Relaxed structures from a DFT study of an O vacancy near the interface of amorphous Al2O3 on amorphous In3GaZn2O8

They can include metastable forms and reference structures, such as a clean host or a free molecule. Learned potentials proposed many of the starting structures, and made any amorphous part.

A periodic cell (Al104Ga20In60O315Zn40), relaxed in HSE06:
539
Lattice="11 11 0 -11 11 0 0 0 26.1985" pbc="T T T"
O -3.458 9.463 0.246
O 0.34 10.054 0.202
O 0.341 21.039 0.214
O 7.537 9.442 0.253
In -2.744 3.51 0.383
In -2.743 14.506 0.402
O -5.457 7.177 0.62
O 5.525 7.159 0.615
In 2.583 3.733 0.661
In 2.592 14.74 0.654
Zn -4.071 11.222 0.804
Zn 6.934 11.208 0.799
Zn -7.376 11.326 0.788
Zn 3.607 11.322 0.763
O -1.748 5.156 1.025
Ga -5.249 5.29 1.043
O -1.755 16.16 1.023
In 3.462 7.449 1.095
O 1.312 7.698 1.132
In -1.615 9.084 1.081
O 5.994 14.177 1.127
Ga -5.261 16.277 1.054
In 3.476 18.452 1.105
O 1.32 18.688 1.149
In -1.617 20.075 1.09
O -4.998 14.187 1.154
O 3.868 5.204 1.423
In 0.109 5.992 1.417
O 3.879 16.211 1.412
In 0.11 16.987 1.427
Zn 0.06 2.401 1.613
Zn 0.072 13.399 1.613
O -1.812 2.248 1.705
O 3.273 9.659 1.743
O -1.799 13.248 1.718
O -7.722 9.656 1.756
Zn 1.337 9.704 1.949
O -7.691 13.026 1.929
O 3.304 13.021 1.91
Zn -9.659 9.703 1.956
O 1.052 3.961 2.274
O 1.058 14.965 2.274
O -1.536 7.48 2.4
O -5.139 11.124 2.433
O 5.863 11.114 2.424
O -1.531 18.473 2.409
O -2.136 10.491 2.58
O 8.863 10.488 2.579
O -10.129 11.781 2.574
O 0.875 11.782 2.576
Zn -2.526 5.715 2.72
Zn -2.527 16.714 2.726
O -4.465 5.653 2.752
In -5.637 13.122 2.786
In 5.367 13.113 2.764
O -4.465 16.66 2.756
O 3.913 7.254 3.149
O -7.073 7.248 3.159
Zn 4.127 5.167 3.425
Zn 4.138 16.158 3.418
Zn -2.12 2.699 3.537
Ga -0.665 11.077 3.503
Ga 10.332 11.075 3.503
Ga -8.648 12.525 3.48
Ga 2.359 12.528 3.477
Zn -2.114 13.698 3.548
O 0.575 6.487 3.606
In -6.735 9.429 3.591
O 0.255 9.428 3.631
In 4.263 9.429 3.578
O 0.58 17.486 3.617
O 0.255 20.427 3.635
O 7.167 12.947 3.946
O -1.556 4.483 4.023
O -3.83 12.953 3.957
O -1.55 15.484 4.027
Ga -0.794 7.72 4.108
Ga -0.789 18.718 4.116
O -4.857 8.923 4.196
O 6.139 8.922 4.195
In -3.737 10.693 4.158
In 7.26 10.691 4.155
O -6.259 14.503 4.191
O 4.742 14.488 4.168
In 0.652 4.422 4.314
Zn 2.317 7.089 4.296
O -7.474 11.332 4.295
O 3.534 11.335 4.286
In 0.658 15.42 4.315
Zn 2.327 18.084 4.301
O -0.959 1.467 4.612
In -4.569 6.895 4.58
In 6.438 6.896 4.585
O -0.954 12.464 4.621
O 2.669 5.256 4.838
O 2.679 16.25 4.834
O 1.777 2.569 4.885
O 1.779 13.567 4.886
O -2.459 7.129 4.995
O -2.454 18.131 5.001
O -8.058 8.686 5.232
O 2.94 8.689 5.225
Zn 1.182 9.476 5.387
Zn 1.186 20.478 5.388
O -2.18 10.165 5.597
O 8.819 10.165 5.595
In -4.682 13.88 5.623
In 6.309 13.881 5.606
O -4.146 4.993 5.681
O -4.135 15.992 5.685
O -0.166 8.09 5.887
O -0.16 19.091 5.894
Zn -6.669 11.503 6.049
O -4.65 11.487 5.995
Zn 4.329 11.511 6.043
O 6.348 11.492 5.991
In -2.04 4.976 6.054
In -2.031 15.973 6.06
In 3.125 3.872 6.219
In 3.111 14.881 6.235
O 0.107 4.855 6.286
O -5.833 6.939 6.266
O 5.168 6.934 6.263
O 0.119 15.85 6.289
Zn 1.166 1.583 6.524
In -1.842 12.038 6.49
In 9.153 12.042 6.481
Zn 1.161 12.587 6.525
O -6.475 13.386 6.615
O 4.518 13.397 6.611
O -2.89 2.943 6.742
In -2.124 8.398 6.828
O -2.88 13.941 6.755
In -2.118 19.4 6.833
O -9.835 10.65 6.87
O 1.159 10.652 6.867
Zn 0.372 6.572 7.065
In -7.11 8.252 7.123
In 3.891 8.253 7.113
Zn 0.375 17.569 7.069
Zn -5.149 5.469 7.311
Zn -5.141 16.468 7.312
O -0.402 2.034 7.482
O -0.401 13.027 7.5
O -1.658 6.413 7.637
O -6.681 10.281 7.604
O 4.319 10.283 7.593
O -1.65 17.409 7.64
O 2.129 2.815 7.749
O 2.123 13.816 7.759
O 1.783 7.764 7.856
O 1.784 18.756 7.865
O -3.824 8.738 7.966
O 7.178 8.736 7.964
In -4.557 10.754 8.003
In 6.442 10.752 7.995
O 4.172 4.706 8.079
O 4.16 15.714 8.085
Ga 0.93 9.469 8.223
Ga 0.932 20.462 8.222
O -2.637 11.551 8.403
O 8.36 11.554 8.395
In -6.992 13.529 8.701
In 4.004 13.533 8.704
O -0.819 9.145 8.79
In 7.766 13.772 8.836
O -0.818 20.138 8.786
O -4.189 4.822 8.92
O -5.041 12.709 8.932
O 5.95 12.71 8.925
In -3.219 13.77 8.852
O -4.178 15.817 8.921
In 0.362 3 9.1
In 0.367 14.001 9.113
Zn -2.375 5.592 9.246
O -6.63 8.018 9.217
O 4.375 8.023 9.208
Zn -2.365 16.589 9.25
O -1.579 3.831 9.693
O -1.564 14.835 9.715
Zn 2.265 7.52 9.803
O -9.166 9.637 9.831
O 1.832 9.645 9.831
In 3.968 10.09 9.845
Zn 2.255 18.515 9.819
In -4.454 8.138 9.857
In 6.551 8.14 9.859
In -7.033 10.089 9.859
In 4.807 5.211 10.043
O -7.708 12.048 9.976
O 3.295 12.046 9.973
In 4.794 16.224 10.049
O -4.926 10.162 10.177
O 6.077 10.166 10.167
In -1.726 11.09 10.19
In 9.262 11.095 10.189
O -0.113 1.296 10.32
Ga -0.869 8.062 10.338
O -0.11 12.302 10.343
Ga -0.87 19.064 10.339
O 1.798 3.767 10.375
O -2.515 7.198 10.404
O 1.791 14.782 10.394
O -2.513 18.197 10.403
O 0.512 6.926 10.614
Zn -9.461 11.436 10.648
O 0.502 17.922 10.633
Zn 1.549 11.445 10.665
O -6.401 14.262 10.71
O 4.59 14.272 10.713
Zn -5.048 12.651 10.931
O -3.03 12.68 10.89
Zn 5.936 12.65 10.925
O 7.952 12.679 10.877
O 3.196 6.33 11.035
O -5.026 6.53 11.138
O 5.988 6.518 11.133
O 3.183 17.334 11.062
O -1.178 9.519 11.522
O -1.176 20.524 11.518
Ga -8.038 13.82 11.561
Ga 2.961 13.842 11.579
In 1.403 5.348 11.814
In 1.387 16.348 11.848
In -1.828 2.997 11.853
In -1.79 13.976 11.883
O 3.71 9.54 12.013
O -7.297 9.552 12.032
Zn -3.175 6.438 12.156
Zn -3.158 17.418 12.152
In -6.554 7.498 12.307
In 4.463 7.49 12.287
O -8.908 12.348 12.295
O 2.1 12.368 12.306
O -0.197 4.037 12.361
O -0.164 15.003 12.437
O -3.091 4.565 12.599
O -3.054 15.554 12.616
O 6.202 8.555 12.729
O -5.649 12.226 12.698
O 5.337 12.232 12.694
O 2.89 4.158 12.823
O -4.806 8.544 12.752
Zn -5.497 10.337 12.812
Zn 5.501 10.343 12.804
O 2.885 15.165 12.854
O -1 1.428 13.275
Ga -1.104 8.986 13.309
O -0.974 12.424 13.317
Ga -1.094 19.98 13.303
O -2.332 7.606 13.513
O -2.322 18.601 13.501
Ga 0.814 1.46 13.565
Ga 0.846 12.471 13.605
In -8.543 9.496 13.698
In 2.449 9.454 13.658
O 0.6 8.418 13.756
O 0.615 19.432 13.757
O 0.839 5.719 13.952
O 3.392 7.531 14.005
O 0.853 16.712 13.995
O 3.393 18.575 14.04
Al -0.088 4.268 14.076
Ga -5.094 13.044 14.217
Ga 5.886 13.057 14.211
Al -0.047 15.241 14.161
Al -3.498 4.236 14.283
O -5.322 14.888 14.252
O 5.661 14.901 14.259
Al -3.481 15.223 14.293
Zn 3.844 4.477 14.366
Zn 3.83 15.488 14.4
O -3.291 13.424 14.468
O 7.692 13.436 14.452
O 0.927 2.951 14.647
In -3.894 8.524 14.619
In 7.113 8.526 14.596
O -9.649 11.027 14.602
O 1.359 10.982 14.564
O -4.665 10.47 14.701
O 6.354 10.479 14.684
O 0.944 13.912 14.745
O -1.594 9.951 14.833
O 9.411 9.952 14.822
Al 0.723 7.103 14.943
O -1.574 4.533 14.979
O -1.557 15.504 15.043
Al 0.735 18.12 14.952
In -1.856 12.096 15.22
In 9.11 12.085 15.179
O -3.734 5.708 15.378
O -3.72 16.714 15.355
O 3.037 9.375 15.726
O -7.971 9.419 15.775
O 4.054 5.786 15.914
O -0.817 7.266 15.869
Al 3.624 7.634 15.851
Al -7.385 7.659 15.886
O 5.612 7.693 15.946
O -5.754 12.586 15.942
O 5.243 12.587 15.936
O 4.038 16.791 15.936
O -0.81 18.282 15.862
Al -2.034 5.961 15.952
O -5.398 7.698 15.979
Al -2.03 16.981 15.954
O 3.027 3.548 16.212
O 1.9 6.849 16.202
O 1.9 17.89 16.222
Al -1.254 8.977 16.312
Al 1.814 10.541 16.268
Al -9.198 10.585 16.322
Al -4.86 11.078 16.317
Al 6.143 11.079 16.303
O 3.011 14.547 16.294
Al -1.253 19.988 16.316
Al 1.195 2.666 16.366
Al -5.241 5.87 16.416
Al 5.772 5.873 16.39
Al 1.221 13.661 16.507
O -0.623 2.097 16.588
O -2.947 8.51 16.64
O 8.059 8.499 16.615
Al 2.412 5.193 16.706
O -0.615 13.084 16.684
Al 2.367 16.211 16.715
O -3.177 11.425 16.799
O 7.822 11.431 16.79
O 0.275 9.736 16.934
O -8.959 12.24 16.897
O 2.048 12.159 16.886
Al -6.452 13.905 16.935
Al 4.541 13.885 16.965
O 0.646 15.332 17.048
O 0.256 20.766 16.954
O 0.701 4.247 17.113
O -5.255 15.204 17.207
O 5.744 15.19 17.235
Al -1.217 3.538 17.435
O -5.544 9.88 17.42
O 5.482 9.858 17.391
Al -1.223 14.601 17.395
O -2.081 5.141 17.527
Al -4.495 8.305 17.509
Al 6.525 8.289 17.488
O -2.109 16.184 17.534
O -2.959 13.912 17.827
O -7.195 7.807 17.881
O 3.826 7.763 17.858
O 8.061 13.898 17.869
O -4.372 6.421 17.975
O -4.38 17.422 17.961
Al -3.724 4.474 18.118
Al -3.735 15.485 18.108
O 2.579 10.277 18.215
O -8.495 10.355 18.248
Al 4.071 9.416 18.339
Al -6.99 9.474 18.347
Al -3.093 12.261 18.348
Al 7.911 12.235 18.359
O 2.546 5.306 18.46
O 4.197 13.057 18.46
O -6.817 13.151 18.468
O 2.528 16.332 18.465
Al 0.822 9.642 18.671
Al 2.537 12.155 18.713
Al -8.491 12.321 18.729
Al 0.781 20.619 18.695
O 1.422 13.596 18.814
Al 2.688 6.976 18.949
Al 2.684 17.99 18.968
Al 1.085 4.374 19.084
Al 1.088 15.394 19.092
O -0.704 3.483 19.199
O 1.309 8.019 19.154
O 6.784 8.555 19.24
O 6.449 11.63 19.153
O -4.557 11.66 19.155
O -0.808 14.514 19.188
O 1.305 19.023 19.194
O -4.215 8.569 19.259
O -0.859 9.12 19.275
O -0.916 20.06 19.254
O 0.029 5.774 19.447
O -1.681 11.913 19.363
O 9.317 11.935 19.368
Al -0.12 12.874 19.542
O 0.016 16.774 19.462
Al -0.049 1.814 19.567
O 0.774 11.227 19.562
Al -3.803 6.841 19.699
O -10.429 11.058 19.743
Al -3.81 17.834 19.694
O -3.497 4.774 19.872
Al -0.349 7.466 19.906
O -3.525 15.766 19.866
Al -0.377 18.452 19.929
Al -1.573 5.07 19.96
O -2.087 6.839 20.024
Al -5.938 12.605 19.966
Al 5.067 12.578 19.967
Al -1.589 16.055 19.966
O -6.518 9.417 20.139
O 4.508 9.395 20.131
O -2.108 17.814 20.067
Al -4.662 10.039 20.285
Al 6.379 10.027 20.271
Al -1.538 10.384 20.258
Al 9.557 10.401 20.261
O -7.652 11.943 20.381
O 3.343 11.914 20.398
O 3.41 6.806 20.543
O 3.419 17.804 20.554
O 1.834 4.305 20.884
O -5.081 6.428 20.883
O 5.908 6.424 20.875
O 1.822 15.339 20.911
O -3.056 10.248 21.049
O 7.988 10.224 21.019
O -5.1 13.879 20.977
O 5.901 13.875 20.966
O 0.435 1.894 21.325
Al -6.203 7.81 21.293
Al 4.806 7.808 21.282
O 0.433 12.921 21.279
Al -4.879 15.674 21.325
Al 6.119 15.674 21.331
O -5.451 11.42 21.381
O 5.565 11.406 21.376
O 2.067 9.845 21.547
Al 3.782 10.516 21.467
Al -7.237 10.556 21.473
Al 0.937 11.206 21.465
O -1.18 4.654 21.631
Al 2.925 5.514 21.631
O 0.131 7.452 21.619
O -8.932 9.866 21.618
Al -10.127 11.171 21.591
O -1.181 15.644 21.639
O 0.125 18.449 21.641
O -0.611 10.428 21.735
Al 2.924 16.526 21.655
O 6.145 8.838 21.941
O 10.33 10.392 21.851
O -4.87 8.842 21.952
Al 1.367 3.108 22.096
Al 1.359 14.116 22.091
O 4.337 4.598 22.215
O 4.342 15.6 22.221
Al -4.512 12.721 22.305
Al 6.497 12.714 22.294
Al 1.681 8.171 22.383
Al 1.675 19.172 22.413
Al 0.085 5.776 22.523
Al 0.085 16.767 22.527
O -7.404 8.255 22.597
O 3.603 8.273 22.581
Al -3.474 9.609 22.636
Al 7.552 9.6 22.607
O -2.851 13.312 22.699
O 8.155 13.306 22.696
O -3.836 4.867 22.838
O 1.859 6.313 22.785
O -3.84 15.871 22.836
O 1.854 17.316 22.813
Al -2.194 4.108 22.983
O -8.252 13.433 23.028
O 2.747 13.426 23.01
Al -2.195 15.119 22.994
O 0.62 4.064 23.329
O -7.032 10.946 23.293
O 3.971 10.925 23.277
O 0.619 15.054 23.339
O -2.06 8.913 23.448
Al -0.583 10 23.424
O 1.003 11.425 23.427
O 7.026 11.091 23.547
O -9.997 11.443 23.491
Al -6.873 14.422 23.526
Al 4.129 14.409 23.517
O -2.105 19.86 23.502
Al -0.645 20.933 23.513
O -3.991 11.102 23.56
O -5.43 13.409 23.694
O 5.571 13.394 23.684
O -1.218 5.907 23.753
O -1.222 16.873 23.769
O 0.713 8.811 23.853
Al -8.355 11.88 23.91
Al 2.638 11.862 23.871
O 0.703 19.798 23.887
O -6.025 6.434 24.115
O 4.961 6.427 24.102
Al -4.475 5.768 24.245
Al -6.892 7.9 24.223
Al 4.104 7.899 24.21
Al -4.498 16.745 24.248
Al -5.606 10.809 24.34
Al 5.404 10.789 24.321
Al -2.474 12.508 24.258
Al 8.518 12.483 24.251
Al -1.794 7.398 24.402
Al -1.813 18.345 24.443
O -1.665 3.361 24.601
O -1.186 11.319 24.556
O 9.795 11.294 24.604
O -1.67 14.355 24.61
O -3.484 7.132 24.831
O -5.652 9.105 24.81
O 5.355 9.088 24.8
O -3.495 18.075 24.879
Al 0.071 3.814 24.963
Al 0.065 14.816 24.969
O 2.78 8.043 25.344
Al 0.52 11.583 25.346
O -7.007 14.382 25.309
O 4 14.375 25.3
Al 0.524 0.577 25.361
O 2.785 19.038 25.36
O 2.339 11.597 25.543
O -4.401 4.636 25.598
Al 0.979 8.403 25.617
O -8.654 11.604 25.582
O 7.444 12.78 25.641
Al -5.321 13.59 25.595
Al 5.669 13.555 25.587
O -4.438 15.59 25.585
Al 0.985 19.386 25.641
O -3.55 12.785 25.653
O -0.783 7.787 25.782
Al -4.493 8.216 25.817
Al 6.501 8.197 25.822
O 5.178 11.737 25.811
O -5.819 11.761 25.827
O -0.783 18.764 25.801
O 0.438 2.298 25.855
O 0.44 13.297 25.854
O 1.015 4.907 25.977
O 1.013 15.908 25.981
